Relaxed structures from a DFT study of these cases:
- an O dangling bond (backed by two Al) with added H near the interface of amorphous Al2O3 on monolayer MoS2
- an O dangling bond (backed by two Al) near the interface of amorphous Al2O3 on monolayer MoS2

They can include metastable forms and reference structures, such as a clean host or a free molecule. Learned potentials proposed many of the starting structures, and made any amorphous part.

A periodic cell (Al60H7Mo16O94S32, net moment 1 μB), relaxed in HSE06+D3(BJ):
209
Lattice="12.6898 0 0 0 10.9897 0 0 0 19.6064" pbc="T T T"
S 3.571 1.746 1.572
S 6.736 1.743 1.575
S 9.902 1.742 1.582
S 0.367 1.76 1.629
S 1.969 4.485 1.594
S 5.149 4.486 1.577
S 8.317 4.491 1.577
S 11.496 4.491 1.573
S 0.391 7.234 1.557
S 3.574 7.225 1.57
S 6.735 7.232 1.583
S 9.894 7.244 1.578
S 1.993 9.976 1.583
S 5.159 9.977 1.575
S 8.318 9.978 1.582
S 11.461 9.982 1.588
Mo 1.983 0.833 3.107
Mo 5.15 0.824 3.11
Mo 8.314 0.822 3.115
Mo 11.483 0.82 3.126
Mo 0.384 3.592 3.142
Mo 3.564 3.572 3.119
Mo 6.734 3.572 3.118
Mo 9.907 3.583 3.114
Mo 1.979 6.324 3.106
Mo 5.15 6.313 3.119
Mo 8.319 6.317 3.12
Mo 11.492 6.329 3.099
Mo 0.375 9.063 3.097
Mo 3.578 9.052 3.108
Mo 6.738 9.063 3.122
Mo 9.899 9.067 3.131
S 3.568 1.734 4.64
S 9.898 1.75 4.645
S 11.482 4.523 4.641
S 0.389 7.24 4.638
S 1.969 9.967 4.6
S 0.391 1.742 4.659
S 6.73 1.738 4.655
S 1.982 4.505 4.661
S 5.148 4.482 4.659
S 8.321 4.487 4.659
S 3.563 7.23 4.653
S 6.735 7.229 4.662
S 9.908 7.23 4.655
S 5.148 9.983 4.653
S 8.316 9.985 4.666
S 11.497 9.977 4.655
H 2.025 10.625 6.595
H 9.075 1.929 7.05
H 3.243 2.309 7.338
O 11.435 3.49 7.312
O 2.277 2.615 7.373
O 2.31 10.885 7.481
O 10.623 9.151 7.617
O 11.719 6.567 7.669
O 12.385 0.635 7.831
O 4.742 2.02 7.793
O 9.48 1.637 7.867
O 8.657 6.797 7.916
O 0.798 8.878 7.87
O 6.657 4.538 8.027
O 3.879 4.769 8.121
Al 12.047 4.871 8.099
O 1.111 5.324 8.073
Al 10.3 7.553 8.095
Al 1.369 1.299 8.237
Al 11.278 2.018 8.161
Al 12.054 9.869 8.216
Al 0.81 7.125 8.298
O 2.759 7.552 8.337
Al 5.27 3.585 8.418
O 4.577 9.874 8.439
Al 2.23 4.037 8.485
Al 2.55 9.357 8.484
Al 7.158 6.046 8.62
O 5.647 7.115 8.591
Al 5.182 0.593 8.703
Al 3.992 6.394 8.778
O 6.851 1.06 9.134
O 0.521 2.751 9.213
Al 8.57 1.394 9.397
Al 5.55 8.706 9.375
O 2.376 1.09 9.679
O 11.585 4.808 9.824
O 10.078 7.213 9.822
O 10.888 1.916 9.918
O 0.225 7.302 9.991
O 12.046 9.896 10
O 9.383 0.026 10.155
O 5.275 3.37 10.209
O 2.65 3.74 10.168
O 2.179 9.639 10.244
O 7.59 6.175 10.341
O 6.904 9.336 10.252
O 4.882 0.522 10.511
O 3.732 6.14 10.533
O 8.046 2.563 10.631
Al 1.631 2.369 10.657
Al 11.805 3.255 10.661
Al 11.548 6.361 10.72
Al 11.234 0.278 10.799
Al 6.234 1.909 10.858
O 4.667 8.553 10.89
Al 0.593 8.832 10.899
Al 3.148 0.127 10.954
Al 4.015 4.429 11.115
Al 8.257 10.089 11.08
Al 8.919 7.131 11.307
O 0.155 0.932 11.381
Al 3.439 7.541 11.63
Al 5.653 9.947 11.734
O 0.511 3.242 11.829
Al 6.842 5.598 11.807
O 9.204 8.812 11.814
O 7.089 0.166 11.989
O 10.575 3.531 12.005
O 10.252 6.215 12.03
O 2.623 1.653 12.149
Al 8.86 3.121 12.055
O 1.773 7.902 12.11
O 12.572 5.689 12.228
O 5.327 4.949 12.303
O 12.077 8.418 12.307
O 3.927 10.334 12.422
O 10.648 10.823 12.48
O 5.906 2.266 12.616
O 2.886 4.366 12.64
O 7.725 4.306 12.681
O 7.759 6.787 12.746
Al 0.762 1.536 12.906
Al 10.579 9.112 13.019
Al 1.014 4.423 13.087
Al 10.966 4.941 13.058
Al 0.473 7.154 13.108
O 8.85 1.805 13.191
O 6.227 9.018 13.171
O 4.021 7.129 13.312
Al 7.114 1.241 13.603
Al 3.208 2.701 13.618
Al 10.339 1.041 13.69
Al 6.101 3.796 13.683
O 1.42 0.029 13.775
Al 3.156 10.831 13.86
Al 3.402 5.585 13.997
O 12.012 1.543 14.068
O 1.481 2.85 14.127
Al 8.124 5.716 14.101
O 1.568 5.876 14.113
Al 4.918 8.409 14.143
O 12.193 4.343 14.284
O 9.669 4.823 14.281
O 9.475 8.64 14.44
O 4.354 3.865 14.474
O 12.097 7.138 14.634
O 3.746 1.292 14.653
Al 7.496 9.14 14.731
O 6.9 2.604 14.807
O 6.572 5.236 14.794
O 6.964 10.9 14.779
O 3.669 9.501 14.916
O 11.72 9.743 14.874
Al 0.269 10.938 15.084
O 9.788 0.421 15.189
Al 12.6 2.824 15.365
O 6.036 8.243 15.472
Al 0.065 5.635 15.638
O 8.485 6.556 15.703
Al 10.146 7.116 15.727
O 3.65 5.846 15.792
Al 9.929 4.344 16.005
Al 12.548 8.367 15.957
Al 10.042 9.787 15.992
O 0.51 1.285 16.241
O 10.81 2.811 16.197
Al 4.444 4.321 16.232
O 1.155 9.616 16.163
Al 4.097 1.429 16.4
O 11.026 5.665 16.378
O 8.259 9.616 16.396
O 0.688 4.108 16.453
Al 2.883 9.523 16.487
Al 7.084 0.013 16.616
Al 7.044 2.743 16.566
Al 7.113 5.497 16.574
O 0.976 6.994 16.58
Al 9.866 1.385 16.653
O 10.908 8.34 16.733
O 3.376 3.007 16.808
O 8.359 4.122 16.75
O 5.753 1.304 16.863
O 5.93 4.075 17.033
O 8.178 1.429 17.119
Al 2.645 6.608 17.08
O 3.014 0.195 17.186
Al 5.583 8.068 17.158
O 3.646 8.133 17.287
O 10.588 10.976 17.445
Al 1.984 3.821 17.591
O 6.331 6.64 17.64
Al 1.37 0.792 17.668
O 5.969 9.77 17.671
H 11.353 10.838 18.03
O 2.623 5.289 18.179
H 5.49 10.193 18.386
O 1.542 2.367 18.544
O 0.343 10.83 18.657
H 0.623 10.107 19.213
H 1.02 2.375 19.363

A periodic cell (Al60H7Mo16O94S32, charge +1), relaxed in HSE06+D3(BJ):
209
Lattice="12.6898 0 0 0 10.9897 0 0 0 19.6064" pbc="T T T"
S 3.871 1.434 1.709
S 7.037 1.431 1.743
S 10.193 1.426 1.739
S 2.279 4.181 1.724
S 5.459 4.173 1.73
S 11.784 4.177 1.722
S 0.68 6.917 1.701
S 3.88 6.915 1.704
S 7.04 6.921 1.735
S 10.185 6.927 1.734
S 2.283 9.667 1.697
S 5.466 9.67 1.724
S 8.614 9.668 1.742
S 11.761 9.668 1.721
S 0.671 1.443 1.755
S 8.614 4.176 1.751
Mo 2.28 0.513 3.232
Mo 2.281 6.019 3.234
Mo 3.871 8.745 3.232
Mo 0.678 8.752 3.223
Mo 5.44 0.514 3.26
Mo 8.613 0.504 3.28
Mo 11.785 0.502 3.26
Mo 0.688 3.279 3.271
Mo 3.862 3.264 3.255
Mo 7.03 3.259 3.282
Mo 10.207 3.26 3.275
Mo 5.45 6.006 3.26
Mo 8.611 6.009 3.285
Mo 11.784 6.015 3.254
Mo 7.035 8.749 3.275
Mo 10.197 8.753 3.277
S 2.277 9.646 4.722
S 0.696 1.426 4.769
S 3.849 1.424 4.772
S 7.02 1.42 4.81
S 10.215 1.418 4.791
S 2.286 4.207 4.772
S 5.438 4.177 4.798
S 8.619 4.173 4.816
S 11.793 4.192 4.76
S 0.697 6.937 4.763
S 3.862 6.928 4.78
S 7.026 6.919 4.809
S 10.203 6.927 4.794
S 5.434 9.667 4.79
S 8.619 9.662 4.816
S 11.802 9.657 4.783
H 1.64 10.576 6.68
H 3.196 2.376 7.329
H 9.126 2.588 7.321
O 2.215 2.672 7.32
O 11.309 3.604 7.298
O 2.179 10.933 7.39
O 11.594 6.663 7.635
O 8.479 6.93 7.622
O 10.493 9.187 7.565
O 4.66 2.103 7.726
O 12.281 0.693 7.791
O 0.688 8.961 7.799
O 9.423 1.866 7.88
O 6.567 4.634 7.94
O 1.006 5.396 7.998
O 3.777 4.844 8.064
Al 11.934 4.993 8.091
Al 10.048 7.575 8.077
Al 1.29 1.355 8.182
Al 11.292 2.141 8.233
Al 0.701 7.211 8.25
O 2.664 7.63 8.25
Al 11.914 9.912 8.187
Al 5.194 3.681 8.368
Al 2.129 4.109 8.432
Al 2.476 9.428 8.443
O 4.462 9.965 8.386
Al 7.153 6.179 8.454
O 5.542 7.202 8.515
Al 5.088 0.68 8.671
Al 3.904 6.477 8.72
O 6.753 1.163 9.082
O 0.411 2.794 9.101
Al 5.452 8.777 9.314
Al 8.465 1.501 9.356
O 2.299 1.166 9.616
O 11.503 4.921 9.813
O 10.065 7.329 9.832
O 10.863 2.013 9.979
O 0.192 7.383 9.952
O 11.954 9.97 9.961
O 9.299 0.135 10.086
O 5.163 3.442 10.148
O 2.516 3.806 10.119
O 7.524 6.255 10.232
O 6.787 9.454 10.181
O 2.095 9.716 10.191
O 4.784 0.609 10.466
O 3.611 6.22 10.471
Al 1.499 2.417 10.603
O 7.948 2.659 10.598
Al 11.657 3.418 10.708
Al 11.453 6.523 10.694
Al 11.188 0.36 10.782
Al 6.135 1.994 10.822
O 4.574 8.628 10.838
Al 3.052 0.209 10.915
Al 0.521 8.917 10.858
Al 8.151 10.197 10.995
Al 3.902 4.511 11.055
Al 8.846 7.214 11.206
O 0.152 0.95 11.353
Al 3.348 7.616 11.586
Al 6.76 5.684 11.698
O 9.062 8.913 11.743
Al 5.561 10.027 11.677
O 0.397 3.303 11.787
O 6.989 0.269 11.927
Al 8.754 3.21 12.032
O 10.451 3.667 12.008
O 10.169 6.36 12.047
O 2.537 1.736 12.106
O 1.689 8.004 12.089
O 5.242 5.035 12.216
O 12.487 5.776 12.196
O 11.979 8.49 12.248
O 3.835 10.413 12.379
O 10.579 10.892 12.441
O 5.806 2.361 12.573
O 7.626 4.404 12.635
O 2.786 4.456 12.59
O 7.654 6.876 12.654
Al 0.701 1.597 12.884
Al 10.438 9.155 12.893
Al 0.917 4.504 13.042
Al 10.867 5.075 13.049
Al 0.386 7.244 13.073
O 6.135 9.115 13.126
O 8.769 1.878 13.151
O 3.932 7.204 13.273
Al 7.02 1.336 13.553
Al 3.127 2.792 13.561
Al 6.015 3.906 13.617
Al 10.259 1.109 13.653
O 1.353 0.111 13.788
Al 3.088 10.916 13.827
O 11.938 1.617 14.04
Al 3.299 5.672 13.964
Al 8.02 5.832 14.03
O 1.397 2.936 14.085
O 1.473 5.956 14.086
Al 4.833 8.487 14.094
O 12.101 4.434 14.252
O 9.564 4.934 14.255
O 4.264 3.969 14.415
O 9.413 8.741 14.379
O 3.675 1.389 14.606
O 12.018 7.24 14.604
O 6.884 0.005 14.729
O 6.476 5.341 14.748
Al 7.41 9.231 14.678
O 6.81 2.707 14.755
O 3.58 9.577 14.883
O 11.666 9.849 14.919
Al 0.193 0.064 15.087
O 9.718 0.511 15.162
Al 12.517 2.922 15.331
O 5.952 8.328 15.424
Al 12.678 5.732 15.598
O 8.387 6.678 15.641
Al 10.063 7.208 15.675
O 3.549 5.923 15.775
Al 12.463 8.47 15.936
Al 9.974 9.872 15.938
Al 9.846 4.442 15.961
O 0.436 1.395 16.242
O 10.729 2.91 16.16
Al 4.382 4.411 16.165
O 1.068 9.737 16.249
Al 4.024 1.533 16.349
O 10.943 5.761 16.339
O 8.184 9.71 16.344
O 0.61 4.203 16.419
Al 6.968 2.85 16.512
Al 7.037 5.61 16.52
Al 2.815 9.612 16.462
Al 7.015 0.113 16.559
Al 9.784 1.487 16.61
O 0.898 7.099 16.55
O 8.278 4.231 16.714
O 10.813 8.422 16.711
O 5.677 1.402 16.821
O 3.305 3.113 16.771
O 5.854 4.179 16.993
O 8.098 1.534 17.074
Al 2.559 6.693 17.065
Al 5.513 8.166 17.112
O 2.968 0.291 17.154
O 3.574 8.22 17.27
O 10.5 0.102 17.439
Al 1.31 0.851 17.645
Al 1.906 3.913 17.553
O 6.269 6.748 17.615
O 5.899 9.876 17.627
H 11.235 0.001 18.052
O 2.487 5.39 18.195
H 5.293 10.367 18.183
O 1.481 2.444 18.529
H 0.425 9.96 18.727
O 0.427 10.911 18.808
H 1.028 2.464 19.377
